Relaxed point defects in SrRh4Sb12 (Im-3)

Each is one defect in a periodic cell, named by the atoms that it adds and removes. Nearby atoms may have rearranged, and its site needn't be the most stable one. Unless it was free, the lattice is the bulk crystal's, which may come from another functional.

One Sr vacancy (Rh12Sb36Sr2), relaxed in r2SCAN:
50
Lattice="0 -9.4014 0 0 0 9.4014 -14.1021 23.5034 -14.1021" pbc="T T T"
Rh -11.748 11.743 -11.748
Rh -11.748 16.461 -11.748
Sb -12.608 18.803 -10.869
Sb -10.87 12.602 -9.401
Sb -10.87 15.602 -9.401
Sb -12.608 18.803 -7.933
Rh -7.051 7.051 -7.051
Rh -11.748 11.743 -7.055
Rh -7.051 11.752 -7.051
Rh -11.748 16.461 -7.055
Sb -7.974 4.701 -6.176
Sb -9.401 7.933 -6.194
Sb -9.401 10.87 -6.194
Sb -10.97 14.102 -6.151
Sb -6.168 1.497 -4.701
Sr -4.76 4.701 -4.701
Sb -6.168 7.904 -4.701
Sb -12.651 17.3 -4.701
Sb -12.651 20.305 -4.701
Sb -10.97 14.102 -3.25
Sb -7.974 4.701 -3.225
Sb -9.401 7.933 -3.207
Sb -9.401 10.87 -3.207
Rh -2.354 -2.359 -2.354
Rh -2.354 2.359 -2.354
Rh -7.051 7.051 -2.35
Rh -7.051 11.752 -2.35
Sb -3.132 0 -1.45
Sb -4.701 3.232 -1.494
Sb -4.701 6.169 -1.494
Sb -6.129 9.401 -1.475
Sb -1.451 -6.203 0
Sb -1.451 -3.198 0
Sb -7.934 6.198 0
Sr -9.342 9.401 0
Sb -7.934 12.605 0
Sb -3.132 0 1.45
Sb -4.701 3.232 1.494
Sb -4.701 6.169 1.494
Sb -6.129 9.401 1.475
Rh -2.354 -2.359 2.354
Rh -2.354 2.359 2.354
Sb 0 -7.948 3.198
Sb -1.494 -4.701 3.233
Sb 0 -1.454 3.198
Sb -3.232 -1.5 4.701
Sb -3.232 1.5 4.701
Sb 0 -7.948 6.203
Sb -1.494 -4.701 6.169
Sb 0 -1.454 6.203

One Rh vacancy (Rh11Sb36Sr3), relaxed in r2SCAN:
50
Lattice="0 -9.4014 0 0 0 9.4014 -14.1021 23.5034 -14.1021" pbc="T T T"
Rh -11.752 11.752 -11.752
Sb -14.044 15.65 -10.904
Sb -12.617 18.74 -10.937
Sb -14.101 22.054 -10.864
Sb -10.946 15.6 -9.467
Sr -9.476 9.358 -9.445
Sb -10.87 12.608 -9.402
Sb -12.635 18.798 -7.944
Sb -14.099 22.038 -7.9
Rh -11.752 11.752 -7.051
Rh -11.752 16.452 -7.051
Sb -7.915 4.702 -6.195
Sb -9.403 7.931 -6.196
Sb -9.404 10.867 -6.202
Sb -10.868 14.107 -6.158
Sb -6.152 1.482 -4.711
Sr -4.701 4.701 -4.701
Sb -6.216 7.917 -4.707
Sr -14.028 14.145 -4.657
Sb -12.634 20.297 -4.7
Sb -12.558 17.304 -4.635
Sb -7.924 4.676 -3.251
Sb -9.46 7.854 -3.198
Sb -9.403 10.85 -3.238
Sb -10.886 14.165 -3.165
Rh -7.031 2.34 -2.365
Rh -7.026 7.035 -2.371
Rh -2.355 -2.347 -2.34
Rh -2.354 2.348 -2.323
Sb -3.21 0.004 -1.452
Sb -4.696 3.23 -1.482
Sb -4.697 6.165 -1.482
Sb -6.203 9.383 -1.485
Sb -1.416 -6.161 0.013
Sb -1.465 -3.188 0.018
Sb -7.986 6.161 -0.013
Sb -7.936 12.589 -0.018
Sb -3.198 0.018 1.485
Sb -4.705 3.237 1.482
Sb -4.705 6.171 1.482
Sb -6.192 9.397 1.452
Rh -7.046 2.347 2.34
Rh -7.047 7.053 2.323
Rh -2.37 -2.34 2.365
Rh -2.375 2.366 2.371
Sb -1.477 -4.676 3.251
Sb -3.25 -1.482 4.711
Sb -3.185 1.484 4.707
Sb 0.001 -7.931 6.196
Sb -1.487 -4.702 6.195

One Sb vacancy (Rh12Sb35Sr3), relaxed in r2SCAN:
50
Lattice="0 -9.4014 0 0 0 9.4014 -14.1021 23.5034 -14.1021" pbc="T T T"
Rh -11.751 11.711 -11.72
Sb -12.629 18.755 -10.871
Sb -10.905 12.601 -9.396
Sb -11.037 15.591 -9.42
Sb -12.621 18.793 -7.913
Rh -7.095 11.755 -7.075
Rh -11.76 11.747 -7.032
Rh -11.743 16.46 -6.987
Sb -7.926 4.709 -6.193
Sb -9.391 7.949 -6.21
Sb -9.407 10.865 -6.193
Sb -10.91 14.108 -6.142
Sb -6.103 1.486 -4.728
Sb -6.148 7.915 -4.73
Sb -12.643 20.292 -4.669
Sb -12.611 17.313 -4.642
Sb -9.324 7.963 -3.26
Sb -7.919 4.708 -3.249
Sb -9.384 10.896 -3.244
Sb -10.933 14.136 -3.196
Rh -7.038 2.364 -2.388
Rh -7.007 7.054 -2.375
Rh -11.559 16.542 -2.376
Rh -2.342 -2.355 -2.332
Rh -2.359 2.358 -2.286
Sb -4.711 3.248 -1.51
Sb -4.695 6.164 -1.493
Sb -6.176 9.41 -1.492
Sb -3.192 0.006 -1.442
Sr -9.437 9.359 -0.054
Sb -1.459 -3.211 0.031
Sb -7.999 6.187 -0.027
Sb -7.954 12.616 -0.029
Sr 0 -9.296 0.106
Sb -1.491 -6.19 0.059
Sb -4.778 3.263 1.441
Sb -3.169 0.034 1.505
Sb -4.718 6.195 1.457
Sb -6.183 9.408 1.451
Rh -2.543 2.44 2.325
Rh -7.065 7.065 2.313
Rh -2.351 -2.391 2.382
Sb -1.473 -4.749 3.232
Sb 0 -1.283 3.207
Sr -4.665 4.658 4.647
Sb -3.197 -1.501 4.706
Sb -3.065 1.489 4.682
Sb 0 -7.914 6.095
Sb -1.481 -4.71 6.19
Sb 0 -1.422 6.184
